Relaxed structures from a DFT study of these cases:
- an N dangling bond (backed by two Si) with O in place of the N near the interface of Si3N4 on Si(001)
- an N dangling bond (backed by two Si) near the interface of Si3N4 on Si(001)

They can include metastable forms and reference structures, such as a clean host or a free molecule. Learned potentials proposed many of the starting structures, and made any amorphous part.

A periodic cell (H17N71OSi163), relaxed in r2SCAN:
252
Lattice="11.5491 0 0 0 11.5491 0 0.5542 0.4135 28.1478" pbc="T T T"
N 6.881 3.62 0.022
Si 6.604 8.9 0.048
N 11.407 5.051 0.096
N 6.567 10.598 0.118
H 0.124 6.013 0.274
N 4.044 3.936 0.467
N 4.163 0.207 0.568
Si 9.708 0.461 0.79
Si 9.916 4.606 0.974
Si 9.71 8.447 0.952
Si 2.486 3.459 1.149
Si 5.65 3.81 1.213
Si 2.553 11.513 1.234
Si 2.822 7.719 1.322
Si 5.656 11.389 1.398
Si 5.219 7.817 1.538
Si 9.961 2.384 2.199
Si 2.129 5.663 2.345
Si 9.779 6.408 2.392
Si 5.892 5.805 2.523
Si 9.63 10.195 2.465
Si 6.004 1.907 2.551
Si 2.167 9.632 2.572
Si 2.272 1.801 2.702
Si 5.724 9.663 2.924
Si 8.038 2.162 3.715
Si 0.191 6.055 3.708
Si 0.198 2.152 3.774
Si 7.882 6.051 3.779
Si 0.097 9.879 3.756
Si 3.967 5.77 3.89
Si 7.832 9.845 3.947
Si 4.158 1.929 4.041
Si 3.846 9.73 4.213
Si 0.186 4.105 5.109
Si 7.933 4.075 5.115
Si 0.172 7.928 5.142
Si 0.164 0.223 5.18
Si 7.896 0.269 5.217
Si 7.856 7.889 5.244
Si 4.052 3.921 5.297
Si 3.952 7.699 5.319
Si 4.012 0.121 5.482
Si 9.831 4.056 6.515
Si 9.811 0.178 6.594
Si 2.067 4.027 6.56
Si 6.023 4.03 6.559
Si 2.024 7.847 6.613
Si 5.933 7.839 6.6
Si 9.813 7.859 6.553
Si 2.015 0.203 6.675
Si 6.016 0.185 6.679
Si 9.813 2.148 7.914
Si 9.814 5.947 7.935
Si 9.808 9.769 7.949
Si 2.041 2.15 7.981
Si 5.979 2.145 7.977
Si 2.056 5.93 7.956
Si 5.969 5.93 7.958
Si 2.07 9.771 7.97
Si 5.973 9.757 7.972
Si 7.911 2.149 9.314
Si 11.688 2.149 9.346
Si 4.009 2.154 9.291
Si 7.888 5.948 9.311
Si 11.713 5.931 9.335
Si 4.009 5.956 9.283
Si 7.886 9.74 9.338
Si 11.719 9.747 9.348
Si 4.02 9.777 9.303
Si 4.017 0.186 10.593
Si 7.891 0.184 10.601
Si 11.716 0.175 10.624
Si 3.998 4.07 10.677
Si 7.881 4.066 10.713
Si 11.716 4.06 10.74
Si 4.014 7.847 10.695
Si 7.873 7.819 10.737
Si 11.727 7.818 10.743
Si 5.949 0.224 11.92
Si 2.104 0.205 11.955
Si 5.914 4.085 12.04
Si 9.798 11.672 11.965
Si 2.111 4.08 12.095
Si 9.797 4.071 12.089
Si 2.119 7.832 12.118
Si 5.917 7.83 12.097
Si 9.797 7.785 12.105
Si 5.881 2.128 13.311
Si 9.806 2.059 13.265
Si 2.074 9.857 13.328
Si 5.975 9.871 13.275
Si 2.145 2.103 13.351
Si 9.795 9.759 13.353
Si 2.14 5.932 13.599
Si 5.88 5.914 13.557
Si 9.802 5.919 13.591
Si 7.853 2.022 14.527
Si 11.727 2.025 14.592
Si 4.045 10.023 14.572
Si 7.861 9.74 14.675
Si 11.708 9.781 14.712
Si 4.025 2.193 14.789
Si 7.809 5.847 14.918
Si 11.763 5.927 14.985
Si 4.025 5.928 15.114
Si 7.848 11.721 15.922
Si 4.12 8.222 15.974
Si 11.642 11.727 16.02
Si 4.013 0.282 16.126
Si 7.867 3.744 16.075
Si 11.719 3.793 16.095
Si 7.768 7.868 16.145
Si 11.84 7.98 16.244
Si 3.996 3.807 16.57
H 9.614 9.792 17.123
Si 9.683 0.683 17.281
Si 9.798 3.156 17.279
Si 9.74 8.304 17.302
Si 2.358 8.682 17.398
Si 6.029 11.703 17.388
Si 1.991 11.79 17.401
Si 5.906 8.532 17.466
Si 6.173 3.22 17.641
Si 1.809 3.311 17.732
N 6.075 10.135 18.182
N 2.111 10.25 18.261
N 1.626 1.643 18.483
N 6.281 1.553 18.455
N 2.77 7.436 18.551
N 5.657 7.379 18.744
H 6.384 6.671 18.81
N 9.81 3.998 18.87
N 6.652 4.338 18.941
N 1.34 4.527 18.941
H 11.583 7.184 18.904
H 6.812 10.098 18.897
N 4.021 5.102 19.438
Si 4.18 6.835 19.409
N 11.131 9.897 19.439
Si 9.927 11.162 19.399
Si 1.354 7.335 19.544
Si 9.822 8.721 19.605
Si 8.23 4.069 19.666
Si 11.335 4.249 19.758
Si 1.245 10.152 19.793
Si 0.784 1.371 20.053
N 8.746 10.084 20.113
N 10.669 0.875 20.229
Si 6.42 1.689 20.215
Si 5.375 4.304 20.187
Si 2.473 4.895 20.266
H 10.049 1.657 20.41
N 7.828 2.623 20.611
N 1.633 8.736 20.552
N 5.109 2.708 20.699
N 0.509 2.928 20.663
N 1.748 6.335 20.821
N 1.593 11.538 20.809
H 4.008 10.261 20.87
N 9.3 7.767 20.975
H 6.135 8.671 21.03
N 8.396 5.054 21.078
N 4.161 7.174 21.185
N 10.954 5.071 21.266
N 5.996 0.565 21.504
Si 2.584 7.729 21.53
H 6.515 5.802 21.604
Si 8.354 9.224 21.593
N 5.785 5.103 21.667
Si 9.599 6.158 21.669
N 6.628 9.222 21.732
N 3.091 4.375 21.815
N 3.993 10.399 21.882
Si 11.25 3.492 22.048
Si 8.301 3.596 21.989
Si 4.888 1.798 22.155
Si 4.286 5.703 22.212
Si 2.656 11.476 22.231
Si 5.707 10.574 22.289
N 3.172 1.579 22.363
N 9.784 2.782 22.382
H 11.61 8.762 22.468
Si 2.502 3.108 22.84
H 11.024 11.597 22.805
N 11.32 7.976 23.039
N 2.42 8.081 23.116
N 0.816 3.046 23.227
N 8.976 9.549 23.22
N 9.289 6.432 23.399
N 7.991 3.822 23.703
N 5.442 2.031 23.817
Si 9.83 8.095 23.816
N 2.103 10.842 23.808
N 10.893 11.542 23.815
N 8.224 0.95 23.862
Si 9.099 2.424 23.904
N 4.215 5.943 23.917
Si 1.112 7.434 23.931
N 6.06 10.821 23.999
N 1.356 5.79 24.093
H 4.448 7.926 24.218
Si 9.232 11.084 24.18
Si 2.678 9.25 24.319
Si 6.59 0.88 24.446
N 3.08 3.527 24.379
H 0.59 5.282 24.525
Si 8.39 5.349 24.456
Si 2.822 5.201 24.748
N 4.314 8.819 24.683
Si 0.803 11.545 24.775
Si 11.971 2.752 24.853
N 7.031 6.311 24.859
Si 5.491 5.632 25.012
N 10.259 2.545 25.082
Si 4.465 2.792 25.07
N 1.418 8.433 25.327
Si 5.567 9.766 25.282
N 1.284 1.493 25.54
N 10.112 8.393 25.539
N 5.242 4.134 25.792
N 11.94 4.092 25.919
N 8.812 10.823 25.852
N 9.123 4.961 25.998
N 11.895 10.711 26.144
N 6.576 0.998 26.191
Si 10.289 3.768 26.248
N 3.923 1.729 26.316
N 6.991 8.826 26.27
Si 11.673 9.033 26.259
Si 6.759 7.081 26.408
Si 8.835 9.206 26.355
N 2.817 5.338 26.489
N 4.744 10.573 26.509
N 5.197 6.517 26.571
Si 2.303 1.719 26.944
Si 5.033 0.624 26.995
H 4.051 10.02 26.996
Si 8.002 11.918 27.032
Si 4.445 5.059 27.072
Si 1.418 4.584 27.169
H 10.187 3.313 27.634
O 7.764 6.602 27.576
Si 8.586 5.188 27.658
Si 11.998 11.071 27.824
N 9.025 1.328 27.895
N 2.058 3.187 27.942
H 2.992 8.314 28.039
N 8.86 8.962 28.047
N 11.611 9.239 28.025
N 2.037 11.884 27.996
H 7.786 3.07 28.087

A periodic cell (H17N71OSi163, charge +1, net moment 1 μB), relaxed in r2SCAN:
252
Lattice="11.5491 0 0 0 11.5491 0 0.5542 0.4135 28.1478" pbc="T T T"
N 6.886 3.62 0.027
Si 6.605 8.899 0.043
N 11.415 5.042 0.108
N 6.577 10.598 0.127
H 0.116 6.012 0.263
N 4.047 3.929 0.47
N 4.166 0.203 0.574
Si 9.716 0.448 0.791
Si 9.713 8.44 0.944
Si 9.92 4.599 0.971
Si 2.49 3.45 1.147
Si 5.652 3.808 1.213
Si 2.557 11.511 1.236
Si 2.823 7.716 1.325
Si 5.66 11.386 1.4
Si 5.221 7.816 1.538
Si 9.961 2.375 2.212
Si 2.131 5.659 2.35
Si 9.779 6.403 2.4
Si 5.892 5.803 2.526
Si 9.633 10.177 2.478
Si 6.007 1.905 2.556
Si 2.167 9.625 2.579
Si 2.275 1.799 2.71
Si 5.724 9.656 2.929
Si 8.039 2.159 3.723
Si 0.194 6.047 3.709
Si 0.203 2.147 3.78
Si 7.882 6.047 3.782
Si 0.098 9.874 3.762
Si 3.969 5.765 3.894
Si 4.162 1.926 4.045
Si 7.828 9.845 3.953
Si 3.845 9.73 4.217
Si 0.186 4.102 5.119
Si 7.933 4.073 5.123
Si 0.164 0.22 5.189
Si 7.898 0.268 5.226
Si 0.171 7.923 5.15
Si 4.053 3.917 5.305
Si 3.958 7.694 5.324
Si 7.857 7.885 5.251
Si 4.013 0.117 5.49
Si 9.832 4.053 6.522
Si 9.812 0.176 6.6
Si 2.069 4.024 6.566
Si 6.026 4.027 6.565
Si 2.025 7.848 6.616
Si 5.935 7.838 6.606
Si 9.812 7.858 6.559
Si 2.016 0.201 6.679
Si 6.017 0.182 6.684
Si 9.814 2.145 7.921
Si 9.814 5.945 7.94
Si 2.041 2.146 7.987
Si 5.979 2.141 7.982
Si 2.058 5.928 7.96
Si 5.969 5.926 7.963
Si 2.072 9.771 7.974
Si 5.975 9.755 7.979
Si 9.81 9.769 7.955
Si 7.911 2.147 9.318
Si 11.688 2.147 9.349
Si 4.01 2.151 9.294
Si 7.89 5.947 9.315
Si 11.713 5.932 9.338
Si 4.01 5.957 9.287
Si 7.888 9.737 9.342
Si 4.021 9.774 9.306
Si 11.719 9.745 9.351
Si 4.018 0.183 10.594
Si 7.891 0.181 10.605
Si 11.719 0.175 10.627
Si 3.998 4.067 10.678
Si 7.879 4.061 10.715
Si 11.718 4.058 10.74
Si 4.015 7.846 10.697
Si 7.873 7.818 10.74
Si 11.731 7.819 10.745
Si 5.949 0.221 11.923
Si 2.105 0.203 11.957
Si 5.913 4.085 12.041
Si 9.8 11.67 11.967
Si 2.112 4.08 12.095
Si 9.798 4.071 12.09
Si 2.122 7.83 12.121
Si 5.917 7.827 12.098
Si 9.799 7.783 12.108
Si 2.146 2.103 13.348
Si 5.88 2.125 13.309
Si 9.806 2.058 13.265
Si 2.074 9.855 13.328
Si 5.976 9.867 13.274
Si 9.797 9.758 13.353
Si 2.142 5.931 13.599
Si 5.881 5.912 13.557
Si 9.803 5.917 13.591
Si 7.85 2.021 14.528
Si 11.73 2.024 14.593
Si 4.046 10.02 14.574
Si 7.861 9.737 14.676
Si 11.71 9.777 14.714
Si 4.024 2.195 14.791
Si 7.81 5.845 14.918
Si 11.765 5.924 14.986
Si 4.026 5.925 15.115
Si 7.852 11.719 15.919
Si 4.122 8.217 15.973
Si 11.64 11.726 16.017
Si 4.015 0.281 16.123
Si 7.869 3.743 16.075
Si 11.72 3.793 16.095
Si 7.773 7.865 16.143
Si 11.841 7.977 16.244
Si 3.997 3.806 16.573
H 9.614 9.791 17.119
Si 9.684 0.681 17.284
Si 9.8 3.156 17.281
Si 9.742 8.303 17.305
Si 2.362 8.679 17.4
Si 6.03 11.701 17.392
Si 1.993 11.788 17.404
Si 5.908 8.527 17.468
Si 6.175 3.218 17.644
Si 1.81 3.31 17.735
N 6.076 10.132 18.178
N 2.109 10.247 18.258
N 6.284 1.55 18.455
N 1.626 1.641 18.481
N 2.772 7.433 18.55
N 5.658 7.373 18.74
H 6.387 6.668 18.81
N 9.812 3.995 18.87
N 6.654 4.335 18.942
N 1.341 4.524 18.941
H 11.587 7.182 18.901
H 6.797 10.095 18.91
N 4.022 5.097 19.438
Si 4.182 6.83 19.41
N 11.132 9.896 19.439
Si 9.928 11.16 19.403
Si 1.356 7.332 19.544
Si 9.822 8.719 19.609
Si 8.232 4.067 19.668
Si 11.337 4.247 19.761
Si 1.245 10.15 19.795
Si 0.786 1.369 20.056
N 8.747 10.082 20.116
N 10.671 0.876 20.226
Si 6.423 1.685 20.22
Si 5.376 4.3 20.189
Si 2.475 4.89 20.268
H 10.05 1.657 20.409
N 7.831 2.621 20.612
N 1.636 8.733 20.551
N 5.11 2.703 20.699
N 0.513 2.927 20.666
N 1.751 6.332 20.821
N 1.595 11.536 20.81
H 4.008 10.253 20.875
N 9.302 7.765 20.977
H 6.131 8.657 21.046
N 8.398 5.051 21.079
N 4.164 7.171 21.185
N 10.956 5.068 21.268
N 5.999 0.562 21.507
Si 2.587 7.726 21.53
H 6.518 5.798 21.604
Si 8.354 9.221 21.595
N 5.787 5.099 21.669
Si 9.6 6.155 21.67
N 6.629 9.219 21.736
N 3.093 4.372 21.818
N 3.994 10.396 21.886
Si 8.303 3.594 21.991
Si 11.252 3.49 22.051
Si 4.889 1.795 22.157
Si 4.288 5.7 22.214
Si 2.659 11.473 22.233
Si 5.708 10.571 22.292
N 3.173 1.576 22.366
N 9.785 2.78 22.385
H 11.613 8.757 22.466
Si 2.503 3.105 22.843
H 11.027 11.594 22.808
N 11.322 7.973 23.039
N 2.423 8.076 23.116
N 0.817 3.043 23.232
N 8.978 9.547 23.223
N 9.289 6.431 23.4
N 7.993 3.82 23.706
N 5.444 2.029 23.82
Si 9.832 8.092 23.816
N 2.104 10.839 23.811
N 10.896 11.541 23.818
N 8.226 0.947 23.865
Si 9.1 2.422 23.906
N 4.217 5.94 23.92
Si 1.113 7.429 23.93
N 6.062 10.819 24.003
N 1.357 5.785 24.096
H 4.451 7.924 24.222
Si 9.234 11.082 24.179
Si 2.68 9.245 24.318
Si 6.592 0.877 24.447
N 3.081 3.523 24.383
H 0.589 5.277 24.522
Si 8.39 5.349 24.455
Si 2.823 5.198 24.75
N 4.314 8.816 24.689
Si 0.805 11.54 24.777
Si 11.971 2.747 24.856
N 7.032 6.31 24.863
Si 5.493 5.629 25.014
N 10.258 2.541 25.087
Si 4.467 2.789 25.07
N 1.42 8.427 25.327
Si 5.567 9.765 25.284
N 1.285 1.488 25.545
N 10.114 8.389 25.54
N 5.245 4.131 25.795
N 11.94 4.085 25.926
N 8.817 10.821 25.855
N 9.124 4.963 26
N 11.899 10.706 26.147
N 6.581 0.995 26.196
Si 10.288 3.767 26.249
N 3.926 1.725 26.32
N 6.994 8.825 26.277
Si 11.675 9.026 26.256
Si 6.76 7.079 26.411
Si 8.838 9.203 26.353
N 2.819 5.332 26.493
N 4.752 10.568 26.519
N 5.199 6.513 26.578
Si 2.306 1.715 26.944
Si 5.037 0.622 26.996
H 4.045 10.02 26.991
Si 8.008 11.915 27.03
Si 4.448 5.055 27.072
Si 1.421 4.578 27.171
H 10.176 3.321 27.641
O 7.765 6.603 27.582
Si 8.588 5.19 27.656
Si 12.006 11.059 27.824
N 9.033 1.32 27.905
N 2.061 3.18 27.947
H 2.99 8.308 28.044
N 8.864 8.961 28.049
N 11.617 9.23 28.027
N 2.039 11.88 28.003
H 7.784 3.069 28.082

A periodic cell (H17N71OSi163), relaxed in HSE06:
252
Lattice="11.5491 0 0 0 11.5491 0 0.5542 0.4135 28.1478" pbc="T T T"
N 6.886 3.616 0.033
Si 6.598 8.891 0.039
N 11.414 5.027 0.113
N 6.556 10.588 0.118
H 0.108 5.997 0.265
N 4.05 3.94 0.472
N 4.159 0.202 0.571
Si 9.701 0.45 0.796
Si 9.708 8.447 0.947
Si 9.919 4.591 0.98
Si 2.495 3.459 1.151
Si 5.653 3.809 1.218
Si 2.551 11.511 1.236
Si 2.83 7.714 1.348
Si 5.65 11.38 1.398
Si 5.224 7.813 1.553
Si 9.957 2.374 2.203
Si 2.133 5.654 2.352
Si 9.783 6.403 2.389
Si 5.895 5.8 2.533
Si 9.633 10.189 2.468
Si 6.001 1.9 2.553
Si 2.174 9.632 2.583
Si 2.274 1.798 2.705
Si 5.725 9.661 2.931
Si 8.037 2.156 3.719
Si 0.193 6.05 3.711
Si 0.198 2.148 3.776
Si 7.888 6.048 3.783
Si 0.101 9.875 3.761
Si 3.969 5.767 3.895
Si 4.159 1.926 4.046
Si 7.835 9.842 3.951
Si 3.849 9.731 4.223
Si 0.186 4.101 5.112
Si 7.934 4.071 5.118
Si 0.175 7.924 5.145
Si 0.165 0.221 5.184
Si 7.899 0.266 5.222
Si 7.859 7.885 5.248
Si 4.054 3.918 5.302
Si 3.955 7.697 5.322
Si 4.014 0.121 5.491
Si 9.832 4.052 6.519
Si 9.813 0.176 6.598
Si 2.067 4.025 6.563
Si 6.026 4.028 6.562
Si 2.026 7.845 6.616
Si 5.935 7.837 6.603
Si 9.816 7.856 6.557
Si 2.015 0.202 6.68
Si 6.019 0.183 6.685
Si 9.815 2.145 7.918
Si 9.816 5.944 7.938
Si 2.041 2.149 7.986
Si 5.981 2.144 7.981
Si 2.057 5.928 7.959
Si 5.971 5.928 7.961
Si 2.071 9.769 7.973
Si 5.975 9.755 7.976
Si 9.81 9.766 7.952
Si 7.913 2.148 9.319
Si 4.011 2.152 9.294
Si 7.89 5.946 9.314
Si 11.714 5.929 9.338
Si 4.011 5.955 9.286
Si 7.888 9.737 9.342
Si 4.021 9.774 9.306
Si 11.689 2.148 9.35
Si 11.72 9.744 9.352
Si 4.019 0.184 10.596
Si 7.893 0.182 10.604
Si 11.717 0.174 10.628
Si 4 4.069 10.68
Si 7.883 4.064 10.717
Si 11.717 4.059 10.743
Si 4.016 7.845 10.698
Si 7.874 7.817 10.742
Si 11.729 7.816 10.747
Si 5.951 0.222 11.923
Si 2.105 0.203 11.957
Si 5.916 4.084 12.044
Si 9.799 11.671 11.969
Si 2.113 4.078 12.097
Si 9.799 4.072 12.093
Si 2.121 7.829 12.122
Si 5.918 7.827 12.102
Si 9.798 7.783 12.11
Si 5.883 2.125 13.314
Si 9.808 2.059 13.268
Si 2.074 9.855 13.33
Si 5.978 9.87 13.279
Si 2.147 2.101 13.353
Si 9.795 9.759 13.357
Si 2.142 5.929 13.601
Si 5.883 5.911 13.562
Si 9.803 5.918 13.596
Si 7.855 2.022 14.53
Si 11.729 2.025 14.594
Si 4.046 10.02 14.573
Si 7.862 9.74 14.682
Si 11.709 9.78 14.713
Si 4.026 2.189 14.791
Si 7.812 5.845 14.924
Si 11.764 5.925 14.988
Si 4.026 5.92 15.116
Si 7.851 11.724 15.926
Si 4.119 8.217 15.973
Si 11.646 11.727 16.019
Si 4.016 0.278 16.129
Si 7.866 3.739 16.082
Si 11.72 3.791 16.099
Si 7.773 7.869 16.15
Si 11.842 7.981 16.245
Si 3.996 3.8 16.572
H 9.621 9.809 17.119
Si 9.69 0.681 17.279
Si 9.799 3.15 17.284
Si 9.746 8.319 17.302
Si 2.358 8.683 17.397
Si 6.031 11.702 17.392
Si 1.993 11.789 17.401
Si 5.904 8.53 17.465
Si 6.171 3.211 17.65
Si 1.809 3.306 17.735
N 6.084 10.132 18.174
N 2.113 10.248 18.256
N 1.63 1.641 18.481
N 6.279 1.551 18.463
N 2.769 7.433 18.547
N 5.645 7.376 18.738
H 6.373 6.672 18.807
N 9.809 3.989 18.873
N 6.651 4.33 18.946
N 1.339 4.519 18.945
H 11.587 7.195 18.886
H 6.821 10.094 18.886
N 4.019 5.096 19.437
Si 4.173 6.83 19.41
N 11.142 9.889 19.433
Si 9.942 11.154 19.392
Si 1.356 7.335 19.537
Si 9.833 8.718 19.609
Si 8.23 4.064 19.67
Si 11.334 4.24 19.761
Si 1.253 10.151 19.789
Si 0.792 1.366 20.048
N 8.765 10.079 20.114
N 10.683 0.868 20.218
Si 6.418 1.697 20.222
Si 5.372 4.302 20.191
Si 2.472 4.894 20.265
H 10.064 1.645 20.414
N 1.638 8.732 20.547
N 7.827 2.628 20.618
N 5.107 2.708 20.709
N 0.511 2.922 20.664
N 1.744 6.333 20.815
N 1.605 11.535 20.804
H 4.009 10.253 20.886
N 9.31 7.768 20.98
H 6.146 8.681 21.037
N 8.398 5.053 21.079
N 4.154 7.167 21.183
N 10.952 5.061 21.268
N 5.999 0.573 21.512
Si 2.579 7.721 21.528
H 6.519 5.794 21.602
Si 8.367 9.227 21.593
N 5.783 5.104 21.665
Si 9.601 6.156 21.675
N 6.641 9.239 21.729
N 3.091 4.375 21.814
N 4.001 10.408 21.894
Si 11.251 3.485 22.048
Si 8.309 3.597 21.992
Si 4.889 1.797 22.164
Si 4.282 5.699 22.209
Si 2.66 11.479 22.231
Si 5.714 10.583 22.295
N 3.174 1.58 22.366
N 9.786 2.773 22.381
H 11.613 8.729 22.456
Si 2.503 3.109 22.839
H 11.018 11.602 22.816
N 11.32 7.957 23.041
N 2.417 8.08 23.114
N 0.82 3.052 23.228
N 8.986 9.551 23.22
N 9.281 6.435 23.402
N 8.004 3.82 23.703
N 5.441 2.025 23.825
Si 9.831 8.095 23.814
N 2.095 10.847 23.803
N 10.889 11.55 23.824
N 8.227 0.95 23.877
Si 9.107 2.421 23.906
N 4.218 5.938 23.916
Si 1.114 7.43 23.937
N 6.068 10.817 24.005
N 1.366 5.789 24.111
H 4.434 7.93 24.229
Si 9.232 11.083 24.188
Si 2.671 9.256 24.311
N 3.081 3.521 24.38
Si 6.592 0.875 24.455
H 0.606 5.281 24.55
Si 8.394 5.345 24.46
N 4.305 8.827 24.684
Si 2.832 5.194 24.755
Si 0.802 11.55 24.776
Si 11.982 2.756 24.854
N 7.032 6.296 24.87
Si 5.488 5.627 25.015
N 10.271 2.555 25.078
Si 4.463 2.783 25.074
N 1.411 8.443 25.319
Si 5.566 9.764 25.285
N 1.288 1.493 25.544
N 10.11 8.399 25.534
N 5.233 4.13 25.792
N 11.947 4.091 25.925
N 8.803 10.817 25.855
N 9.128 4.96 26.003
N 11.894 10.718 26.145
N 6.574 0.991 26.198
N 3.924 1.719 26.32
Si 10.296 3.768 26.253
N 6.988 8.818 26.275
Si 11.666 9.043 26.251
Si 6.761 7.07 26.413
Si 8.832 9.203 26.356
N 2.821 5.331 26.496
N 4.749 10.565 26.517
N 5.197 6.508 26.569
Si 2.307 1.714 26.949
Si 5.035 0.615 27
H 4.046 10.016 26.989
Si 7.997 11.909 27.039
Si 4.446 5.052 27.075
Si 1.425 4.573 27.177
H 10.186 3.299 27.637
O 7.763 6.594 27.582
Si 8.588 5.182 27.661
Si 11.992 11.071 27.825
N 9.019 1.315 27.905
N 2.071 3.181 27.948
N 8.855 8.956 28.046
N 11.602 9.246 28.016
N 2.031 11.883 28.003
H 7.789 3.067 28.1
H 3.003 8.309 28.066
